Relaxed point defects in Zr7O11N2 (P1)

Each is one defect in a periodic cell, named by the atoms that it adds and removes. Nearby atoms may have rearranged, and its site needn't be the most stable one. Unless it was free, the lattice is the bulk crystal's, which may come from another functional.

Mo in place of one Zr atom (MoN8O44Zr27, charge -1, atomic moments summing to 2.8 μB), relaxed in HSE06:
80
Lattice="5.6535 -1.7176 -7.5088 5.6558 -7.7042 0.0214 -10.5047 -7.7318 -0.0679" pbc="T T T"
Zr 0.591 -11.725 -7.22
O -0.537 -8.164 -7.158
Zr 2.972 -3.935 -7.203
O 7.528 -8.24 -7.047
O 6.865 -5.667 -6.963
O 4.421 -13.238 -6.854
O -3.401 -10.812 -6.703
O 4.807 -10.652 -6.732
O -3.253 -8.173 -6.671
O 4.76 -8.066 -6.621
O 1.756 -13.353 -6.48
O 4.38 -5.471 -6.349
Zr -1.869 -14.414 -6.216
Zr 0.561 -6.705 -6.212
O -0.231 -15.845 -6.14
O 2.151 -8.189 -6.113
O 4.651 -2.976 -6.055
O 2.361 -10.788 -6.048
Zr 6.347 -9.359 -5.756
Zr -1.744 -9.432 -5.728
O -0.148 -10.731 -5.579
O 2.178 -3.023 -5.498
Zr 5.971 -4.497 -5.397
Zr 3.937 -11.961 -5.202
Zr 1.313 -14.77 -5.022
Zr 3.712 -7.112 -4.951
O 2.135 -5.815 -4.988
O -0.359 -13.554 -4.937
O -2.848 -13.262 -4.642
O -0.314 -5.701 -4.561
Zr 1.447 -9.636 -4.465
O -0.199 -8.304 -4.515
O 7.936 -8.209 -4.467
Zr 3.87 -1.897 -4.424
O 5.47 -10.911 -4.263
O -2.339 -10.692 -4.167
O 5.377 -8.339 -4.179
O -2.766 -8.231 -4.215
O -2.811 -5.695 -3.967
O 5.173 -5.813 -3.875
O -5.02 -10.992 -3.776
O 2.994 -10.876 -3.62
Zr -1.2 -12.356 -3.48
N -5.318 -8.368 -3.455
N 2.785 -8.294 -3.445
Zr 1.246 -4.74 -3.427
Zr -1.272 -7.004 -3.133
Zr 6.822 -6.976 -3.09
O 0.559 -10.746 -2.853
Zr -3.64 -9.562 -2.787
O 3.06 -2.943 -2.789
Zr 4.415 -9.522 -2.695
O 0.531 -13.339 -2.413
O 2.911 -5.541 -2.396
N -2.063 -13.899 -2.176
Zr -5.938 -12.171 -2.217
Zr -3.527 -4.451 -2.189
N 0.348 -6.158 -2.083
O -1.579 -8.62 -1.791
O 0.644 -3.509 -1.835
O -1.73 -11.331 -1.749
O 0.893 -0.851 -1.744
Zr -5.911 -7.337 -1.61
Mo 2.197 -7.312 -1.573
O -4.664 -13.706 -1.378
O -4.223 -11.115 -1.414
O -2.269 -6.022 -1.382
O -1.825 -3.419 -1.326
N -4.168 -8.478 -0.964
N 3.931 -8.459 -0.951
Zr -0.224 -10.252 -0.844
Zr 2.188 -2.541 -0.818
Zr -2.85 -12.568 -0.567
O -6.828 -8.863 -0.559
O 1.358 -8.937 -0.62
Zr -0.424 -4.85 -0.611
N -6.681 -11.513 -0.257
N -4.278 -3.827 -0.241
Zr -2.453 -7.727 -0.03
Zr 5.631 -7.704 0.019

Mo in place of one Zr atom (MoN8O44Zr27, charge -2, atomic moments summing to 3.4 μB), relaxed in HSE06:
80
Lattice="5.6535 -1.7176 -7.5088 5.6558 -7.7042 0.0214 -10.5047 -7.7318 -0.0679" pbc="T T T"
Zr 3.206 -9.47 -7.531
Zr 0.584 -11.724 -7.226
O -0.529 -8.173 -7.163
Zr 2.972 -3.928 -7.196
O 7.548 -8.252 -7.033
O 6.864 -5.681 -6.978
O 4.404 -13.243 -6.862
O -3.406 -10.823 -6.712
O 4.815 -10.665 -6.72
O -3.238 -8.175 -6.666
O 4.754 -8.077 -6.629
O 1.722 -13.373 -6.511
O 4.374 -5.478 -6.359
Zr -1.875 -14.417 -6.219
Zr 0.57 -6.712 -6.232
O -0.231 -15.852 -6.146
O 2.151 -8.201 -6.104
O 4.655 -2.979 -6.053
O 2.36 -10.809 -6.045
Zr 6.342 -9.366 -5.761
Zr -1.718 -9.404 -5.697
O -0.147 -10.739 -5.577
O 2.196 -3.004 -5.49
Zr 5.966 -4.509 -5.42
Zr 3.949 -11.964 -5.159
Zr 1.321 -14.769 -5.025
Zr 3.711 -7.114 -4.959
O 2.128 -5.819 -4.983
O -0.364 -13.564 -4.927
O -2.851 -13.252 -4.647
O -0.323 -5.744 -4.6
Zr 1.452 -9.624 -4.465
O -0.193 -8.315 -4.518
O 7.949 -8.195 -4.457
Zr 3.876 -1.895 -4.424
O 5.503 -10.903 -4.28
O -2.326 -10.681 -4.16
O 5.383 -8.336 -4.186
O -2.751 -8.213 -4.205
O -2.908 -5.688 -4.012
O 5.167 -5.813 -3.879
O -5.01 -10.993 -3.789
O 3.01 -10.849 -3.622
Zr -1.193 -12.356 -3.481
N -5.304 -8.362 -3.458
N 2.797 -8.285 -3.441
Zr 1.182 -4.774 -3.415
Zr 6.823 -6.97 -3.094
Zr -1.289 -6.93 -3.103
O 0.574 -10.743 -2.853
Zr -3.623 -9.551 -2.782
O 3.091 -2.908 -2.769
Zr 4.434 -9.512 -2.678
O 0.52 -13.322 -2.386
O 2.899 -5.517 -2.386
N -2.065 -13.897 -2.18
Zr -5.942 -12.165 -2.228
Zr -3.498 -4.451 -2.209
N 0.405 -6.236 -2.052
O -1.728 -11.329 -1.755
O -1.599 -8.629 -1.777
O 0.63 -3.492 -1.849
O 0.895 -0.844 -1.754
Zr -5.908 -7.339 -1.617
Mo 2.203 -7.311 -1.562
O -4.664 -13.703 -1.379
O -4.221 -11.108 -1.427
O -2.322 -6.044 -1.337
O -1.861 -3.376 -1.31
N -4.178 -8.478 -0.96
N 3.956 -8.464 -0.942
Zr -0.222 -10.257 -0.841
Zr 2.189 -2.551 -0.819
Zr -0.474 -4.865 -0.677
Zr -2.849 -12.559 -0.569
O -6.828 -8.867 -0.568
O 1.357 -8.932 -0.605
N -6.68 -11.515 -0.255
N -4.279 -3.82 -0.239
Zr 5.639 -7.704 0.022

Mo in place of one Zr atom (MoN8O44Zr27, charge -3, atomic moments summing to 1.1 μB), relaxed in HSE06:
80
Lattice="5.6535 -1.7176 -7.5088 5.6558 -7.7042 0.0214 -10.5047 -7.7318 -0.0679" pbc="T T T"
Zr 3.156 -9.482 -7.514
Zr 2.97 -3.919 -7.266
Zr 0.56 -11.727 -7.238
O -0.537 -8.207 -7.196
O 6.862 -5.61 -6.967
O 7.478 -8.118 -6.943
O 4.703 -10.767 -6.817
O -3.356 -10.795 -6.685
O -3.287 -8.175 -6.672
O 4.23 -13.522 -6.583
O 4.741 -8.136 -6.645
O 1.643 -13.362 -6.505
O 4.397 -5.481 -6.358
Zr 0.511 -6.644 -6.265
Zr -1.88 -14.409 -6.188
O 2.117 -8.17 -6.177
O -0.249 -15.842 -6.123
O 4.671 -2.973 -6.085
O 2.313 -10.789 -6.018
Zr 6.372 -9.435 -5.783
O -0.206 -10.679 -5.677
Zr -1.776 -9.396 -5.717
Zr 5.968 -4.49 -5.399
O 2.247 -3.052 -5.414
Zr 3.931 -11.958 -5.224
O 2.13 -5.825 -5.055
Zr 1.302 -14.751 -5.007
Zr 3.74 -7.112 -5.031
O -0.368 -13.541 -4.868
O -2.869 -13.266 -4.629
O -0.245 -8.262 -4.585
O -0.253 -5.638 -4.502
Zr 1.405 -9.57 -4.415
O 7.975 -8.228 -4.381
Zr 3.868 -1.922 -4.432
O 5.458 -10.854 -4.308
O 5.392 -8.301 -4.188
O -2.782 -8.22 -4.218
O -2.325 -10.684 -4.092
O -2.818 -5.687 -3.974
O 5.169 -5.799 -3.895
O -5.045 -10.997 -3.78
O 2.989 -10.863 -3.617
N 2.83 -8.245 -3.554
N -5.317 -8.372 -3.462
Zr -1.196 -12.349 -3.401
Zr 1.342 -4.77 -3.416
O 0.475 -10.904 -3.062
Zr -1.247 -6.975 -3.142
Zr 6.802 -6.98 -3.098
Zr -3.67 -9.552 -2.788
O 3.036 -3.063 -2.805
Zr 4.374 -9.513 -2.709
O -5.078 -5.662 -2.375
O 2.919 -5.708 -2.42
N -2.078 -13.879 -2.155
Zr -3.5 -4.416 -2.173
N 0.385 -6.214 -2.054
Zr 4.543 -4.502 -2.137
O 0.67 -3.566 -1.86
O -1.643 -8.6 -1.85
Mo 2.05 -7.656 -1.754
O 0.876 -0.882 -1.74
O -1.561 -11.322 -1.584
Zr -5.927 -7.331 -1.62
O -4.696 -13.747 -1.398
O -4.193 -11.148 -1.45
O -2.254 -6.016 -1.394
O -1.756 -3.458 -1.312
Zr -0.006 -9.901 -1.22
N -4.186 -8.502 -0.969
N 3.892 -8.371 -0.966
Zr 2.169 -2.554 -0.833
O -6.829 -8.927 -0.698
Zr -0.369 -4.91 -0.613
Zr -2.79 -12.533 -0.512
N -6.698 -11.548 -0.271
N -4.34 -3.692 -0.3
O 1.276 -8.677 -0.174
Zr 5.623 -7.697 0.003

Mo in place of one Zr atom (MoN8O44Zr27, charge -4), loosely relaxed in HSE06:
80
Lattice="5.6535 -1.7176 -7.5088 5.6558 -7.7042 0.0214 -10.5047 -7.7318 -0.0679" pbc="T T T"
Zr 3.121 -9.48 -7.517
Zr 2.958 -3.87 -7.287
Zr 0.552 -11.728 -7.239
O -0.54 -8.215 -7.214
O 6.865 -5.607 -6.978
O 4.699 -10.777 -6.842
O -3.366 -10.798 -6.69
O -3.297 -8.173 -6.677
O 4.695 -8.151 -6.667
O 7.426 -8.096 -6.683
O 4.227 -13.537 -6.575
O 1.646 -13.35 -6.496
O 4.406 -5.476 -6.377
Zr 0.52 -6.642 -6.28
O 2.085 -8.159 -6.216
O -0.246 -15.832 -6.119
Zr -1.873 -14.394 -6.14
O 4.658 -2.969 -6.091
O 2.32 -10.786 -6.029
Zr 6.264 -9.536 -5.836
O -0.214 -10.69 -5.685
Zr -1.769 -9.386 -5.742
Zr 5.96 -4.485 -5.415
O 2.239 -3.015 -5.399
Zr 3.896 -11.974 -5.221
Zr 3.78 -7.118 -5.051
O 2.143 -5.853 -5.051
Zr 1.314 -14.762 -5.005
O -0.353 -13.538 -4.831
O -2.872 -13.235 -4.623
O -0.269 -8.262 -4.62
O -0.247 -5.661 -4.489
Zr 1.388 -9.537 -4.386
Zr 3.862 -1.916 -4.416
O 5.414 -10.866 -4.331
O 5.49 -8.303 -4.217
O -2.764 -8.217 -4.229
O 8.167 -8.128 -4.172
O -2.315 -10.669 -4.095
O -2.829 -5.697 -3.979
O 5.164 -5.8 -3.905
O -5.037 -11.001 -3.785
O 2.981 -10.884 -3.614
N 2.928 -8.311 -3.64
N -5.263 -8.38 -3.465
Zr -1.199 -12.329 -3.386
Zr 1.355 -4.851 -3.377
O 0.467 -10.922 -3.074
Zr -1.234 -6.979 -3.14
Zr 6.825 -6.977 -3.094
Zr -3.649 -9.556 -2.789
O 3.052 -3.088 -2.794
Zr 4.406 -9.511 -2.724
O 2.931 -5.756 -2.413
O -5.08 -5.656 -2.335
Zr -3.502 -4.401 -2.163
N -2.08 -13.837 -2.126
Zr 4.546 -4.51 -2.136
N 0.398 -6.258 -1.985
O -1.67 -8.587 -1.859
Mo 2.006 -7.74 -1.897
O 0.67 -3.576 -1.881
O 0.884 -0.873 -1.734
O -1.579 -11.286 -1.58
Zr -5.943 -7.337 -1.65
O -4.203 -11.152 -1.454
O -4.695 -13.744 -1.393
O -2.264 -6.001 -1.407
Zr 0.005 -9.858 -1.264
O -1.764 -3.43 -1.314
N -4.207 -8.507 -0.973
N 3.875 -8.354 -0.994
Zr 2.162 -2.562 -0.837
O -6.843 -8.925 -0.704
Zr -0.398 -4.896 -0.623
Zr -2.787 -12.524 -0.512
N -6.699 -11.55 -0.27
N -4.353 -3.659 -0.295
O 1.293 -8.642 -0.194
Zr 5.595 -7.701 -0.01
